Relaxed structures: amorphous SiO2/HfO2 with an oxide layer of 75% Cs and 25% Sm

Each slab has the added oxide between SiO2 below and HfO2 above. Learned potentials melted, quenched and relaxed it. DFT then relaxed only its middle, for up to 12 steps.

A slab (Cs6Hf24O102Si24Sm2), relaxed in r2SCAN:
158
Lattice="10.5 0 0 0 10.5 0 0 0 30" pbc="T T F"
O 0.8 4.905 5.142
O 2.121 7.28 5.126
O 3.674 9.359 5.431
O 4.831 1.484 5.535
O 0.813 2.128 5.487
O 10.127 7.461 5.497
O 3.021 3.514 5.603
Si 0.868 6.426 5.709
O 6.137 9.443 5.766
Si 1.425 3.586 5.89
O 0.05 10.174 5.9
Si 4.831 10.38 6.009
Si 3.241 7.932 6.098
Si 4.372 2.923 6.291
O 5.405 4.219 6.276
O 4.287 6.705 6.282
O 6.742 6.724 6.518
Si 9.913 8.779 6.45
Si 0.687 0.964 6.637
O 8.355 8.876 6.68
Si 6.857 8.357 6.762
Si 5.452 5.758 6.889
O 1.055 6.288 7.328
O 2.126 0.716 7.38
O 1.073 3.748 7.466
O 2.691 8.242 7.615
O 4.603 10.493 7.602
O 4.023 2.496 7.834
O 10.264 1.556 7.861
O 0.096 8.623 7.913
Si 3.498 0.993 8.232
Si 1.317 7.613 8.218
O 6.269 8.581 8.248
O 5.309 5.519 8.495
Si 0.381 2.865 8.62
O 6.528 0.676 9.346
O 9.677 3.583 9.427
Si 6.14 9.585 9.539
O 1.489 2.499 9.72
O 8.743 6.735 9.699
O 3.539 0.914 9.807
O 5.915 3.217 9.788
O 1.331 7.251 9.793
Si 5.458 4.761 9.913
Si 6.531 1.869 10.433
O 7.436 9.079 10.447
O 4.802 9.43 10.402
Si 8.705 8.132 10.6
O 10.066 8.966 10.647
O 4.139 5.013 10.795
O 6.652 5.489 10.765
O 8.053 2.162 10.948
Si 9.28 3.174 10.941
O 2.253 9.32 10.918
Si 8.181 5.882 10.991
Si 1.056 8.26 11.08
Si 3.411 10.429 11.133
Si 1.571 2.434 11.342
O 8.942 4.611 11.641
O 5.791 1.458 11.792
O 10.458 2.459 11.802
O 2.322 1.153 11.884
O 2.067 3.867 11.899
O 8.359 7.19 11.988
Si 3.402 4.752 12.242
Cs 5.389 7.551 12.531
O 0.809 7.776 12.56
O 4.141 10.234 12.647
Si 5.495 0.535 13.106
O 4.388 3.73 13.071
O 3.092 6.003 13.149
Cs 9.512 10.307 13.184
O 6.622 10.127 13.719
Cs 0.447 5.42 13.897
O 5.114 1.633 14.293
Si 4.204 3.031 14.506
Cs 2.662 8.567 14.807
O 2.701 2.51 14.94
Cs 9.421 2.292 15.725
O 4.916 3.752 15.798
Cs 7.451 7.971 15.8
O 0.967 0.121 16.48
Sm 5.86 1.551 16.547
Hf 2.298 1.64 16.74
O 3.946 0.289 16.785
O 7.73 0.303 16.78
O 1.161 3.246 17.231
Sm 4.401 4.747 17.943
O 6.314 6.043 18.047
O 3.606 2.625 18.058
O 6.354 3.31 18.221
O 2.288 5.709 18.172
O 9.46 5.927 18.186
O 9.413 8.652 18.189
O 9.258 3.433 18.348
O 2.513 8.595 18.271
Hf 0.701 9.745 18.297
O 5.946 8.767 18.351
Hf 0.591 4.694 18.536
O 5.894 0.67 18.576
Hf 7.755 4.835 18.75
Hf 4.177 10.006 18.748
Hf 7.786 10.125 18.669
O 2.091 0.68 18.84
O 9.806 0.606 18.892
O 4.294 6.266 19.744
Hf 2.491 7.208 19.782
Hf 5.987 7.366 19.794
Hf 9.504 7.391 19.847
Hf 5.952 2.19 19.919
Hf 9.364 2.22 19.915
Hf 2.771 2.264 19.898
O 7.704 1.075 20.122
O 0.689 6.156 20.1
O 0.82 3.286 20.154
O 7.764 6.244 20.175
O 0.704 8.748 20.239
O 4.224 0.946 20.275
O 4.327 3.576 20.314
O 4.213 8.704 20.345
O 7.803 8.766 20.311
O 7.715 3.568 20.395
O 2.513 2.361 21.983
O 6.01 2.363 21.985
O 9.512 2.358 21.987
O 2.512 7.61 21.999
O 6.011 7.611 21.999
O 9.511 7.607 21.997
O 2.512 4.888 22.183
O 6.018 4.888 22.188
O 9.515 4.886 22.184
O 2.513 10.136 22.186
O 6.015 10.136 22.188
O 9.513 10.13 22.191
Hf 0.763 3.773 22.469
Hf 4.263 3.776 22.469
Hf 7.765 3.773 22.472
Hf 0.764 9.021 22.482
Hf 4.263 9.023 22.482
Hf 7.762 9.021 22.484
Hf 2.514 1.112 23.568
Hf 6.014 1.111 23.569
Hf 9.514 1.107 23.57
Hf 2.514 6.354 23.578
Hf 6.015 6.357 23.58
Hf 9.515 6.354 23.578
O 0.766 2.402 23.939
O 4.26 2.404 23.939
O 7.759 2.4 23.941
O 0.763 5.208 23.999
O 4.263 5.209 23.998
O 7.769 5.207 24.002
O 0.764 7.649 23.954
O 4.262 7.649 23.954
O 7.759 7.648 23.955
O 0.764 10.463 24
O 4.264 10.465 23.999
O 7.764 10.462 24.004

A slab (Cs6Hf24O102Si24Sm2), relaxed in r2SCAN:
158
Lattice="10.5 0 0 0 10.5 0 0 0 30" pbc="T T F"
O 8.537 1.519 5.17
O 7.627 9.33 5.206
O 7.318 6.586 5.272
O 8.149 4.062 5.445
O 9.685 7.836 5.402
O 0.241 3.421 5.513
O 1.026 5.926 5.676
Si 9.214 2.897 5.829
O 5.529 4.662 5.817
Si 8.112 7.9 5.836
Si 7.677 0.293 5.901
Si 7.079 5.138 6.006
O 2.837 4.144 6.064
O 6.146 0.677 6.334
Si 1.261 4.443 6.314
Si 0.442 7.311 6.255
O 1.574 8.473 6.521
Si 4.309 4.074 6.743
O 4.557 2.524 7.055
O 8.451 0.153 7.319
O 9.367 2.627 7.427
O 7.882 7.853 7.457
O 7.405 5.312 7.598
Si 5.653 1.527 7.653
O 10.353 6.924 7.706
O 3.285 7.091 7.818
O 0.984 4.418 7.934
Si 2.449 8.462 7.904
Si 8.473 1.536 8.187
O 4.376 4.827 8.177
O 7.002 2.208 8.257
O 3.362 9.729 8.252
Si 7.291 6.694 8.446
O 5.745 7.101 8.595
Si 0.334 5.641 8.783
Si 4.351 6.326 8.753
O 5.176 0.788 8.961
O 1.51 8.387 9.274
Si 4.032 10.374 9.606
O 8.971 1.36 9.684
O 9.592 5.178 9.726
O 9.735 9.429 9.834
O 1.486 5.876 9.916
O 7.838 6.922 9.919
O 3.956 6.008 10.275
O 3.122 0.929 10.437
O 2.453 3.514 10.418
Si 0.438 8.573 10.474
Si 8.852 0.024 10.6
O 4.773 9.288 10.557
Si 2.659 5.118 10.727
O 7.331 10.061 10.712
Si 8.955 6.221 10.84
Cs 6.676 2.65 11.206
O 10.17 7.282 11.16
Si 2.73 2.204 11.375
Si 6.021 9.649 11.626
O 1.141 9.457 11.661
O 9.531 0.5 11.985
O 8.185 5.521 12.062
O 1.449 1.608 12.2
O 2.819 5.216 12.342
O 3.865 2.808 12.388
O 6.405 8.273 12.438
Si 0.558 0.252 12.525
O 5.58 0.309 12.576
O 5.535 4.908 12.689
Si 4.034 4.328 13.118
Si 7.083 5.121 13.303
O 8.729 8.535 13.792
Cs 3.544 8.803 13.779
Si 7.178 8.083 13.87
O 7.58 3.805 13.99
O 0.499 10.464 14.075
O 7.053 6.452 14.264
O 3.742 4.322 14.641
Cs 9.861 2.61 15.044
Cs 6.159 1.278 15.133
O 6.438 8.77 15.148
Hf 9.941 8.97 15.415
Cs 1.519 5.836 15.699
O 1.309 8.577 15.736
O 9.774 0.025 16.599
O 9.319 7.458 16.59
O 3.806 0.547 16.814
Sm 7.056 7.431 16.93
Sm 1.759 10.339 17.031
Cs 4.222 3.635 17.305
O 5.758 6.068 18.241
O 0.6 1.814 18.324
O 8.302 5.458 18.327
O 2.932 5.913 18.316
O 5.837 1.601 18.389
O 8.501 2.093 18.447
O 3.085 8.876 18.424
O 5.7 8.85 18.377
O 8.321 8.956 18.444
O 0.31 5.437 18.524
O 0.419 9.044 18.539
Hf 4.562 0.094 18.592
Hf 9.491 0.26 18.747
Hf 9.62 7.213 18.755
Hf 9.473 3.817 18.911
Hf 4.203 7.255 18.956
O 2.817 0.445 19.664
O 2.722 3.655 19.847
Hf 1.806 5.444 19.939
Hf 6.908 2.059 19.983
Hf 6.829 5.468 19.957
Hf 1.641 2.05 20.06
Hf 1.716 8.965 20.081
Hf 6.997 8.995 20.066
O 8.063 0.268 20.198
O 8.101 7.188 20.159
O 8.109 3.819 20.297
O 5.655 3.769 20.406
O 0.349 7.29 20.417
O 5.531 0.094 20.484
O 0.303 0.218 20.475
O 0.247 3.675 20.482
O 5.572 7.231 20.521
O 2.866 7.251 20.481
O 1.469 1.972 22.148
O 6.717 1.977 22.128
O 6.715 5.481 22.13
O 1.469 8.979 22.15
O 6.714 8.988 22.126
O 1.468 5.477 22.151
O 4.188 1.979 22.332
O 9.442 1.974 22.336
O 4.185 5.481 22.328
O 9.442 5.477 22.338
O 4.185 8.98 22.33
O 9.441 8.976 22.334
Hf 0.06 0.225 22.631
Hf 5.305 0.23 22.611
Hf 0.057 3.725 22.633
Hf 5.303 3.73 22.611
Hf 0.058 7.228 22.633
Hf 5.302 7.232 22.609
Hf 2.724 1.976 23.73
Hf 7.965 1.975 23.717
Hf 2.724 5.478 23.731
Hf 7.965 5.478 23.718
Hf 2.724 8.978 23.731
Hf 7.965 8.979 23.715
O 1.429 0.229 24.108
O 3.873 0.227 24.148
O 6.672 0.234 24.087
O 9.115 0.224 24.149
O 1.427 3.727 24.107
O 3.871 3.729 24.146
O 6.672 3.732 24.084
O 9.111 3.725 24.148
O 1.428 7.229 24.108
O 3.872 7.228 24.147
O 6.672 7.237 24.08
O 9.112 7.228 24.151

A slab (Cs6Hf24O102Si24Sm2), relaxed in r2SCAN:
158
Lattice="10.5 0 0 0 10.5 0 0 0 30" pbc="T T F"
O 0.289 7.352 5.359
O 8.168 8.371 5.358
O 7.539 0.433 5.517
O 5.524 9.154 5.489
O 8.546 5.795 5.567
O 2.95 8.216 5.564
O 7.878 3.098 5.893
Si 9.219 7.242 5.892
Si 7.068 9.426 5.959
O 3.415 0.221 6.219
Si 4.06 9.236 6.218
O 9.895 1.526 6.286
O 10.325 4.081 6.264
Si 1.636 7.568 6.285
Si 8.265 1.59 6.394
O 1.94 2.366 6.412
Si 8.732 4.411 6.386
Si 0.412 2.685 6.829
O 2.099 6.208 7.058
Si 2.875 1.327 7.263
O 9.375 7.399 7.509
O 1.203 8.597 7.475
O 7.112 9.356 7.591
O 4.313 8.902 7.77
O 4.19 2.051 7.909
O 8.316 4.594 7.929
O 7.849 1.303 7.973
O 9.588 9.929 8.223
Si 10.303 8.498 8.273
O 1.874 0.763 8.453
O 0.317 2.795 8.458
O 5.764 4.244 8.458
O 3.12 4.274 8.483
Si 2.657 5.803 8.533
Si 8.041 10.284 8.559
Si 4.426 3.384 8.812
O 3.954 6.67 8.989
Si 7.244 4.504 9.128
Si 4.177 8.27 9.229
Si 0.944 1.687 9.505
O 1.421 5.82 9.546
O 10.433 7.974 9.8
O 7.376 5.905 10.024
O 5.509 8.56 10.09
O 2.91 8.744 10.11
O 7.648 10.1 10.068
O 7.529 3.318 10.201
O 10.369 0.834 10.421
O 4.457 3.139 10.4
O 5.25 0.69 10.465
O 1.837 2.438 10.64
Si 0.522 6.665 10.558
Si 6.201 9.888 10.753
O 9.824 5.733 11.12
Si 4.856 1.942 11.411
Si 8.245 6.026 11.419
Si 2.35 8.587 11.641
O 1.516 7.15 11.748
Si 7.574 3.182 11.842
O 1.264 9.71 11.831
Si 0.063 0.263 11.963
Cs 4.589 5.7 12.017
O 8.236 7.428 12.226
Si 2.079 2.384 12.275
O 6.068 2.588 12.303
O 7.625 4.81 12.335
O 6.463 9.822 12.288
O 3.595 1.575 12.388
O 8.726 2.395 12.515
O 3.473 8.555 12.748
O 9.359 9.895 12.704
O 0.84 1.428 12.858
O 2.229 3.739 13.066
Si 8.676 8.519 13.41
Sm 5.147 9.534 13.949
Cs 10.041 4.448 14.226
O 7.371 8.711 14.369
O 9.78 7.938 14.48
Cs 2.366 6.578 14.803
Cs 8.521 1.119 14.998
O 4.903 7.775 15.255
Cs 4.418 2.721 15.614
O 5.85 0.025 15.869
Hf 6.534 8.162 16.286
Hf 9.745 7.928 16.553
O 0.237 6.203 16.726
O 7.525 6.48 16.653
O 8.212 9.21 16.992
Cs 3.284 9.862 17.023
O 0.399 9.457 17.112
O 5.702 8.773 18.038
Sm 6.906 0.285 18.149
O 5.495 2.002 18.169
O 1.74 1.535 18.28
O 9.026 1.502 18.312
O 2.072 4.354 18.308
O 9.105 4.428 18.356
O 5.453 6.224 18.512
O 2.131 6.967 18.52
O 9.175 7.09 18.536
Hf 0.183 0.426 18.576
Hf 7.529 5.699 18.578
Hf 0.364 5.52 18.671
Hf 3.621 5.579 18.919
O 7.062 4.022 19.7
O 0.261 9.29 19.841
Hf 2.058 2.757 19.885
Hf 8.935 2.898 19.877
Hf 5.495 8.082 19.884
O 3.743 9.13 19.873
Hf 5.478 2.653 19.999
O 3.885 4.007 20.04
O 7.291 9.277 19.983
O 0.294 3.911 20.079
Hf 2.026 8.186 20.1
Hf 8.965 8.245 20.141
O 0.22 1.424 20.423
O 7.248 1.559 20.426
O 7.351 6.752 20.373
O 3.717 1.549 20.496
O 0.32 6.724 20.464
O 3.741 6.721 20.525
O 2.016 2.639 22.115
O 5.512 2.636 22.114
O 9.015 2.634 22.114
O 2.008 7.888 22.11
O 5.515 7.885 22.111
O 9.017 7.885 22.111
O 2.015 0.113 22.306
O 5.514 0.109 22.303
O 9.015 0.109 22.302
O 2.013 5.361 22.305
O 5.515 5.359 22.305
O 9.015 5.356 22.301
Hf 0.266 1.229 22.597
Hf 3.765 1.23 22.598
Hf 7.265 1.227 22.596
Hf 0.264 6.479 22.593
Hf 3.764 6.477 22.593
Hf 7.266 6.476 22.594
Hf 2.014 3.894 23.698
Hf 5.514 3.892 23.697
Hf 9.015 3.892 23.696
Hf 2.013 9.142 23.694
Hf 5.514 9.142 23.693
Hf 9.015 9.141 23.694
O 0.265 2.601 24.069
O 3.765 2.602 24.07
O 7.264 2.6 24.065
O 0.262 5.043 24.123
O 3.764 5.044 24.123
O 7.266 5.043 24.124
O 0.264 7.85 24.067
O 3.76 7.852 24.061
O 7.266 7.85 24.064
O 0.263 10.293 24.123
O 3.765 10.292 24.123
O 7.264 10.291 24.122

A slab (Cs6Hf24O102Si24Sm2), relaxed in r2SCAN:
158
Lattice="10.5 0 0 0 10.5 0 0 0 30" pbc="T T F"
O 8.62 4.161 5.089
O 0.747 5.16 5.247
O 5.714 4.137 5.281
O 2.702 7.331 5.374
O 5.277 7.773 5.561
O 3.892 2.138 5.709
O 7.341 6.293 5.698
Si 7.195 4.681 5.759
Si 10.064 4.243 5.908
O 3.81 9.864 5.886
O 3.202 4.806 5.997
Si 2.022 5.938 5.964
Si 4.367 3.67 6.132
Si 3.845 8.242 6.129
O 0.061 2.708 6.258
O 7.486 8.92 6.347
Si 6.628 7.547 6.415
O 9.301 0.423 6.527
Si 3.911 0.792 6.667
Si 8.727 9.537 7.178
O 7.202 4.192 7.297
O 1.394 6.51 7.346
O 9.757 8.275 7.26
Si 9.943 1.676 7.382
O 9.688 4.899 7.36
O 2.667 0.768 7.677
O 5.21 1.019 7.663
O 4.679 3.568 7.721
O 3.847 7.892 7.732
O 6.277 7.185 7.981
Si 0.535 7.675 8.067
Si 8.517 4.153 8.217
O 8.979 2.593 8.333
O 1.433 8.998 8.31
O 0.371 0.977 8.513
Si 5.148 2.332 8.649
O 8.257 10.079 8.629
Si 1.675 0.043 8.714
Si 4.896 7.31 8.839
O 6.685 2.003 9.285
O 10.418 7.026 9.397
O 4.077 6.157 9.595
Si 7.638 0.658 9.732
O 8.027 4.546 9.688
O 4.108 2.124 9.877
O 4.995 8.427 10.011
O 2.662 4.218 10.149
O 2.2 0.349 10.22
O 6.551 10.355 10.579
Si 2.926 5.758 10.696
O 8.895 0.819 10.755
O 5.562 3.942 10.866
Si 6.979 4.758 10.911
Si 0.213 7.419 10.937
Si 3.402 1.078 10.996
O 6.986 6.41 11.061
O 1.774 6.823 11.098
O 0.003 8.998 11.129
Si 3.896 3.677 11.173
Si 5.466 9.397 11.204
O 4.248 10.404 11.658
O 9.697 6.536 11.852
Si 9.678 10.309 11.868
O 3.328 2.365 12.04
O 3.665 5.121 12.042
O 7.857 4.635 12.334
Si 8.139 6.295 12.275
O 5.962 8.678 12.54
O 8.453 9.521 12.619
O 0.152 0.628 12.77
Cs 0.298 3.374 13.45
Si 7.317 8.778 13.513
O 7.78 7.169 13.553
Cs 7.545 1.852 14.566
Cs 4.74 6.364 14.563
O 7.026 9.446 14.889
Cs 2.59 0.419 15.171
O 9.904 2.834 16.074
O 3.753 8.471 16.184
O 5.585 0.989 16.496
O 6.739 7.079 16.48
O 5.458 4.066 16.612
Cs 2.34 4.249 16.989
Sm 5.828 9.23 16.977
Cs 9.553 8.669 17.168
Hf 5.833 2.45 17.737
Hf 6.256 5.721 17.701
O 1.702 9.886 17.842
Hf 9.388 2.793 17.893
Hf 2.833 8.218 17.93
O 7.875 1.377 18.026
O 7.627 3.982 18.039
O 1.305 6.849 18.108
O 4.564 6.829 18.243
O 3.942 1.955 18.623
O 4.188 9.709 18.652
O 0.581 1.836 18.783
O 0.158 4.407 18.908
O 7.255 9.369 18.971
Hf 2.323 0.819 19.139
O 4.314 4.472 19.086
O 7.257 6.371 19.339
O 6.158 2.395 19.936
Hf 0.606 6.263 19.906
Hf 7.622 0.75 20.016
O 9.588 7.49 20.084
O 2.898 7.758 20.066
Hf 4.213 6.2 20.213
O 9.024 2.386 20.277
Sm 7.647 4.33 20.34
Hf 4.28 3.112 20.488
Hf 7.723 8.165 20.491
O 2.327 2.504 20.587
Hf 0.398 3.177 20.552
Hf 4.314 9.253 20.585
O 5.579 7.654 20.786
O 2.286 5.288 20.902
O 8.879 10.072 20.936
O 2.608 10.379 20.878
O 5.929 10.414 21.027
O 5.557 4.833 21.113
O 9.718 4.945 21.065
O 0.586 3.656 22.646
O 4.084 3.661 22.644
O 7.592 3.656 22.646
O 0.589 8.905 22.654
O 4.088 8.91 22.652
O 7.597 8.905 22.655
O 0.584 0.933 22.849
O 4.086 0.935 22.844
O 7.589 0.931 22.848
O 0.587 6.184 22.847
O 4.088 6.188 22.839
O 7.589 6.184 22.844
Hf 2.338 5.073 23.128
Hf 5.837 5.074 23.127
Hf 9.338 5.071 23.132
Hf 2.335 10.322 23.136
Hf 5.836 10.322 23.136
Hf 9.338 10.319 23.14
Hf 0.585 2.41 24.234
Hf 4.085 2.411 24.228
Hf 7.587 2.408 24.232
Hf 0.588 7.656 24.238
Hf 4.09 7.657 24.234
Hf 7.591 7.655 24.237
O 2.335 3.706 24.603
O 5.834 3.705 24.598
O 9.336 3.704 24.608
O 2.337 8.953 24.61
O 5.839 8.953 24.608
O 9.341 8.951 24.617
O 2.336 1.265 24.659
O 5.834 1.264 24.657
O 9.335 1.263 24.662
O 2.342 6.511 24.656
O 5.838 6.511 24.655
O 9.337 6.509 24.66

A slab (Cs6Hf24O102Si24Sm2), relaxed in r2SCAN:
158
Lattice="10.5 0 0 0 10.5 0 0 0 30" pbc="T T F"
O 6.755 5.609 5.18
O 3.919 6.022 5.17
O 9.316 6.219 5.187
O 10.026 8.776 5.186
O 8.464 3.611 5.354
O 1.366 6.71 5.352
O 8.96 0.891 5.569
Si 8.218 5.173 5.753
Si 10.4 7.28 5.754
O 2.693 2.35 5.867
O 5.055 3.831 5.921
Si 5.292 5.45 5.853
O 0.951 0.298 6.034
Si 9.948 10.167 6.036
Si 2.692 6.386 6.204
Si 8.991 2.382 6.273
Si 4.161 2.634 6.538
O 0.071 2.704 6.545
O 4.995 1.237 6.561
Si 1.38 1.749 6.632
O 3.12 7.67 7.098
O 5.401 6.365 7.22
O 5.299 9.043 7.172
O 2.547 5.173 7.297
O 8.339 5.241 7.372
O 10.437 7.407 7.385
O 9.418 9.768 7.535
O 8.08 2.36 7.627
Si 5.199 0.071 7.687
Si 4.609 7.704 7.755
O 3.86 3.095 8.06
O 1.715 1.569 8.195
O 6.625 0.3 8.395
Si 9.597 8.398 8.384
Si 3.162 4.442 8.625
O 3.906 0.121 8.666
O 8.208 7.57 8.654
Si 8.342 5.941 8.813
Si 7.503 1.547 8.893
Si 2.716 0.991 9.307
O 4.359 5.174 9.422
O 4.476 7.726 9.384
O 7.088 5.316 9.617
O 1.978 4.322 9.721
O 8.76 1.097 9.801
O 9.616 5.718 9.825
O 10.312 8.713 9.796
O 6.484 2.333 9.894
O 1.775 0.132 10.287
O 3.365 2.08 10.298
Si 4.341 6.464 10.409
Si 6.807 5.347 11.215
O 2.939 6.283 11.241
Si 2.093 4.856 11.269
Si 8.895 0.88 11.395
O 5.633 6.468 11.4
Si 10.086 8.784 11.408
Si 6.344 2.426 11.511
Si 9.726 5.808 11.491
O 8.805 9.776 11.699
Si 1.253 0.448 11.785
O 10.388 1.358 11.832
O 6.201 3.987 11.817
O 0.596 5.012 11.824
Si 3.449 2.261 11.892
O 8.213 5.485 11.984
O 9.911 7.332 11.993
O 7.662 1.663 12.128
O 4.994 1.845 12.236
O 2.951 3.78 12.168
O 0.814 9.461 12.252
O 2.439 1.188 12.607
Cs 6.45 9.225 13.817
O 9.849 5.077 14.546
Cs 2.545 7.699 14.564
Cs 7.076 4.413 14.975
O 5.281 7.125 15.013
Cs 9.922 0.87 16.052
Cs 4.214 1.303 16.109
Sm 0.468 4.407 16.243
Cs 9.638 7.618 16.396
O 1.846 6.012 16.585
O 2.045 9.651 16.631
O 6.606 9.169 16.651
O 1.618 2.599 16.814
O 7.637 2.422 16.926
Hf 5.678 7.448 16.867
O 7.214 6.188 17.173
O 3.955 7.331 18.034
Hf 2.374 6.133 18.499
Hf 2.004 9.79 18.508
O 3.119 1.019 18.644
O 3.16 4.244 18.64
O 0.574 4.512 18.597
O 0.576 0.784 18.651
O 5.672 1.053 18.656
Hf 7.016 2.625 18.727
O 5.792 4.325 18.731
Hf 1.884 2.631 18.822
O 1.142 7.831 18.781
Sm 7.122 9.825 18.829
O 6.295 7.723 19.024
Hf 7.182 5.813 19.16
O 8.271 4.057 19.541
O 9.178 9.315 19.539
O 8.252 1.269 19.616
O 9.003 6.444 19.773
O 3.537 9.413 19.916
Hf 9.971 0.674 20.293
Hf 4.476 0.899 20.272
Hf 4.462 4.261 20.31
Hf 10.034 4.551 20.279
O 3.501 6.164 20.34
Hf 4.695 7.809 20.272
Hf 10.343 7.867 20.319
O 0.435 2.63 20.573
O 3.267 2.595 20.55
O 5.843 2.598 20.77
O 6.011 5.986 20.824
O 0.803 6.071 20.827
O 0.832 9.643 20.828
O 5.91 9.681 20.786
O 4.769 0.851 22.429
O 10.02 0.856 22.426
O 4.773 4.351 22.429
O 10.023 4.357 22.428
O 10.026 7.849 22.429
O 4.775 7.856 22.432
O 2.044 0.85 22.622
O 7.294 0.852 22.625
O 2.048 4.351 22.624
O 7.298 4.352 22.623
O 7.3 7.849 22.625
O 2.053 7.85 22.623
Hf 0.93 2.601 22.91
Hf 6.18 2.602 22.913
Hf 0.932 6.102 22.913
Hf 6.184 6.101 22.913
Hf 0.933 9.599 22.909
Hf 6.181 9.6 22.914
Hf 3.515 0.85 24.011
Hf 8.765 0.852 24.011
Hf 3.516 4.349 24.013
Hf 8.767 4.351 24.012
Hf 3.519 7.85 24.014
Hf 8.769 7.85 24.013
O 2.366 2.599 24.439
O 4.807 2.6 24.381
O 7.617 2.603 24.44
O 10.057 2.604 24.379
O 2.369 6.101 24.443
O 4.81 6.098 24.382
O 7.62 6.101 24.442
O 10.061 6.101 24.385
O 2.368 9.599 24.438
O 4.81 9.602 24.387
O 7.619 9.6 24.439
O 10.059 9.603 24.377

A slab (Cs6Hf24O102Si24Sm2), relaxed in r2SCAN:
158
Lattice="10.5 0 0 0 10.5 0 0 0 30" pbc="T T F"
O 10.09 9.16 5.122
O 9.346 1.275 5.207
O 10.116 6.56 5.192
O 9.196 4.045 5.338
O 2.081 8.043 5.432
Si 0.441 7.893 5.704
O 7.469 5.895 5.872
Si 9.2 10.285 5.898
Si 9.087 5.543 5.983
O 4.703 9.292 6.022
O 7.614 9.796 5.995
Si 9.341 2.633 6.127
O 5.853 1.203 6.189
O 4.55 5.86 6.179
Si 3.198 8.731 6.504
Si 6.062 10.117 6.534
O 5.995 3.833 6.649
Si 6.083 5.442 6.646
O 0.166 2.857 7.029
Si 6.465 2.39 7.132
O 8.076 2.392 7.107
O 2.293 9.936 7.098
O 0.282 7.858 7.345
O 10.027 10.475 7.303
O 1.754 5.787 7.447
Si 3.392 6.002 7.38
O 9.614 5.577 7.56
O 3.493 7.612 7.657
Si 1.002 10.329 7.998
O 6.267 6.156 8.089
Si 0.398 6.431 8.156
O 6.15 9.936 8.15
O 3.85 4.76 8.35
O 1.461 1.271 8.579
O 6.029 2.026 8.649
Si 0.568 2.601 8.571
O 1.51 3.769 9.137
Si 6.436 0.592 9.274
O 1.04 9.364 9.328
O 9.866 2.405 9.598
Si 6.469 6.654 9.623
Si 2.937 4.288 9.661
O 0.216 6.462 9.714
O 7.933 0.665 9.847
O 7.924 7.381 9.913
O 5.375 7.793 10.089
O 5.434 0.072 10.423
O 3.755 3.211 10.509
Si 8.723 1.905 10.647
O 7.663 3.16 10.558
O 6.285 5.405 10.641
O 2.486 5.533 10.66
Si 0.836 9.157 10.899
Si 1.067 6.212 11.061
Si 5.502 9.092 11.064
O 9.697 9.145 11.108
Si 8.362 8.209 11.256
Si 6.896 4.169 11.516
O 1.379 7.74 11.542
O 1.737 10.233 11.748
O 6.999 8.99 11.764
O 9.138 1.545 12.119
Si 4.051 2.951 12.107
O 0.117 5.441 12.122
O 4.244 9.154 12.084
O 3.886 1.304 12.34
O 5.675 3.377 12.274
O 8.731 7.246 12.493
Si 3.187 10.352 12.548
O 7.96 4.764 12.61
Si 9.216 5.769 13.014
O 3.18 3.748 13.12
Cs 3.402 6.472 13.812
Cs 9.919 9.993 14.024
Cs 6.525 1.127 14.052
O 2.932 10.03 14.091
Cs 0.713 3.115 14.284
O 9.494 5.737 14.552
Cs 7.024 5.475 16.125
Hf 3.088 9.906 16.076
O 5.127 9.926 16.099
O 1.127 10.49 16.114
O 2.904 7.964 16.444
O 3.316 4.981 16.468
O 3.161 1.59 16.741
O 9.874 1.87 17.217
Cs 10.386 7.655 17.196
O 6.816 1.411 17.323
Hf 3.735 3.369 17.582
Hf 1.219 1.226 17.663
Hf 6.197 9.988 17.747
Hf 3.502 6.572 17.794
O 5.16 8.012 18.227
Hf 8.303 2.256 18.305
O 4.935 5.158 18.278
O 1.977 3.131 18.478
O 8.225 4.175 18.478
O 8.067 9.452 18.505
O 2.076 10.051 18.503
O 1.776 6.03 18.623
O 4.74 2.978 19.278
O 5.214 10.285 19.378
O 0.506 1.313 19.732
O 7.891 1.341 20.065
O 3.699 6.662 20.154
Hf 5.11 8.22 20.214
Hf 5.034 4.942 20.287
Sm 8.423 5.438 20.347
O 6.366 6.535 20.343
O 10.252 6.8 20.338
Hf 1.671 2.817 20.436
Hf 8.522 9.999 20.381
Hf 1.784 10.224 20.457
Hf 1.454 5.998 20.563
Sm 5.441 1.531 20.74
O 2.968 1.353 20.822
O 0.191 4.184 20.907
O 3.118 4.214 21.02
O 10.386 9.472 20.985
O 6.636 3.876 21.066
O 3.334 9.073 21.059
O 6.853 9.18 21.079
O 1.559 0.094 22.679
O 5.071 0.088 22.684
O 8.571 0.093 22.681
O 1.554 5.341 22.677
O 5.07 5.338 22.678
O 8.559 5.344 22.68
O 1.56 2.818 22.87
O 5.063 2.812 22.868
O 8.56 2.817 22.872
O 1.565 8.068 22.866
O 5.068 8.065 22.871
O 8.566 8.066 22.877
Hf 3.311 3.931 23.158
Hf 6.811 3.935 23.162
Hf 10.309 3.936 23.16
Hf 3.316 9.184 23.163
Hf 6.819 9.184 23.166
Hf 10.316 9.188 23.163
Hf 1.56 1.351 24.262
Hf 5.064 1.35 24.263
Hf 8.563 1.35 24.263
Hf 1.562 6.601 24.257
Hf 5.065 6.598 24.26
Hf 8.565 6.598 24.264
O 3.313 0.059 24.63
O 6.819 0.06 24.634
O 10.316 0.06 24.637
O 3.312 5.308 24.622
O 6.813 5.308 24.636
O 10.309 5.31 24.632
O 3.312 2.5 24.688
O 6.809 2.501 24.692
O 10.31 2.502 24.69
O 3.313 7.748 24.688
O 6.813 7.75 24.693
O 10.318 7.751 24.69
